Relaxed structures from a DFT study of the etch step Cl2(g) → 2 Cl (each on 2 Ru) (Cl2 breaking its Cl-Cl bond) on bare Ru(10-10)

They can include metastable forms and reference structures, such as a clean host or a free molecule. Learned potentials proposed many of the starting structures, and made any amorphous part.

A slab (Ru64), relaxed in r2SCAN+rVV10 with the first 32 atoms held:
64
Lattice="10.788 0 0 -5.394 8.5036 0 0 0 25" pbc="T T F"
Ru 0 1.063 6
Ru 2.697 1.063 6
Ru 5.394 1.063 6
Ru 8.091 1.063 6
Ru -2.697 5.315 6
Ru 0 5.315 6
Ru 2.697 5.315 6
Ru 5.394 5.315 6
Ru -1.349 3.189 6.779
Ru 1.349 3.189 6.779
Ru 4.046 3.189 6.779
Ru 6.743 3.189 6.779
Ru -4.045 7.441 6.779
Ru -1.348 7.441 6.779
Ru 1.349 7.441 6.779
Ru 4.046 7.441 6.779
Ru 1.349 1.063 8.336
Ru 4.045 1.063 8.336
Ru 6.743 1.063 8.336
Ru 9.44 1.063 8.336
Ru -1.349 5.315 8.336
Ru 1.349 5.315 8.336
Ru 4.046 5.315 8.336
Ru 6.743 5.315 8.336
Ru 0 3.189 9.114
Ru 2.697 3.189 9.114
Ru 5.394 3.189 9.114
Ru 8.091 3.189 9.114
Ru -2.697 7.441 9.114
Ru 0 7.441 9.114
Ru 2.697 7.441 9.114
Ru 5.394 7.441 9.114
Ru 0 1.063 10.702
Ru 2.697 1.063 10.703
Ru 5.394 1.063 10.703
Ru 8.091 1.063 10.703
Ru -2.697 5.315 10.703
Ru 0 5.314 10.702
Ru 2.697 5.315 10.703
Ru 5.394 5.314 10.702
Ru -1.349 3.189 11.472
Ru 1.349 3.189 11.472
Ru 4.046 3.189 11.472
Ru 6.743 3.189 11.472
Ru -4.046 7.441 11.472
Ru -1.349 7.441 11.472
Ru 1.348 7.441 11.472
Ru 4.046 7.441 11.472
Ru 1.349 1.064 13.018
Ru 4.045 1.063 13.018
Ru 6.743 1.063 13.018
Ru 9.439 1.063 13.017
Ru -1.348 5.315 13.017
Ru 1.349 5.315 13.018
Ru 4.046 5.315 13.017
Ru 6.742 5.315 13.017
Ru 0 3.188 13.687
Ru 2.697 3.19 13.688
Ru 5.395 3.187 13.687
Ru 8.091 3.191 13.687
Ru -2.698 7.442 13.687
Ru 0.001 7.439 13.687
Ru 2.697 7.442 13.688
Ru 5.395 7.439 13.688

A slab (Ru64, net moment 3.9 μB), relaxed in r2SCAN+rVV10 with the first 32 atoms held:
64
Lattice="10.788 0 0 -5.394 8.5036 0 0 0 25" pbc="T T F"
Ru 0 1.063 6
Ru 2.697 1.063 6
Ru 5.394 1.063 6
Ru 8.091 1.063 6
Ru -2.697 5.315 6
Ru 0 5.315 6
Ru 2.697 5.315 6
Ru 5.394 5.315 6
Ru -1.349 3.189 6.779
Ru 1.349 3.189 6.779
Ru 4.046 3.189 6.779
Ru 6.743 3.189 6.779
Ru -4.045 7.441 6.779
Ru -1.348 7.441 6.779
Ru 1.349 7.441 6.779
Ru 4.046 7.441 6.779
Ru 1.349 1.063 8.336
Ru 4.045 1.063 8.336
Ru 6.743 1.063 8.336
Ru 9.44 1.063 8.336
Ru -1.349 5.315 8.336
Ru 1.349 5.315 8.336
Ru 4.046 5.315 8.336
Ru 6.743 5.315 8.336
Ru 0 3.189 9.114
Ru 2.697 3.189 9.114
Ru 5.394 3.189 9.114
Ru 8.091 3.189 9.114
Ru -2.697 7.441 9.114
Ru 0 7.441 9.114
Ru 2.697 7.441 9.114
Ru 5.394 7.441 9.114
Ru 0 1.063 10.699
Ru 2.697 1.064 10.7
Ru 5.394 1.063 10.699
Ru 8.091 1.063 10.7
Ru -2.697 5.315 10.7
Ru 0 5.314 10.699
Ru 2.697 5.315 10.7
Ru 5.394 5.314 10.698
Ru -1.346 3.189 11.472
Ru 1.346 3.189 11.472
Ru 4.048 3.189 11.472
Ru 6.74 3.189 11.472
Ru -4.048 7.441 11.472
Ru -1.346 7.441 11.471
Ru 1.346 7.441 11.472
Ru 4.048 7.441 11.472
Ru 1.349 1.063 13.011
Ru 4.045 1.063 13.011
Ru 6.743 1.063 13.012
Ru 9.44 1.063 13.011
Ru -1.348 5.315 13.011
Ru 1.349 5.315 13.012
Ru 4.046 5.315 13.01
Ru 6.742 5.315 13.011
Ru 0 3.188 13.69
Ru 2.697 3.189 13.69
Ru 5.395 3.187 13.69
Ru 8.091 3.19 13.69
Ru -2.698 7.441 13.69
Ru 0.001 7.44 13.69
Ru 2.697 7.442 13.69
Ru 5.394 7.44 13.691
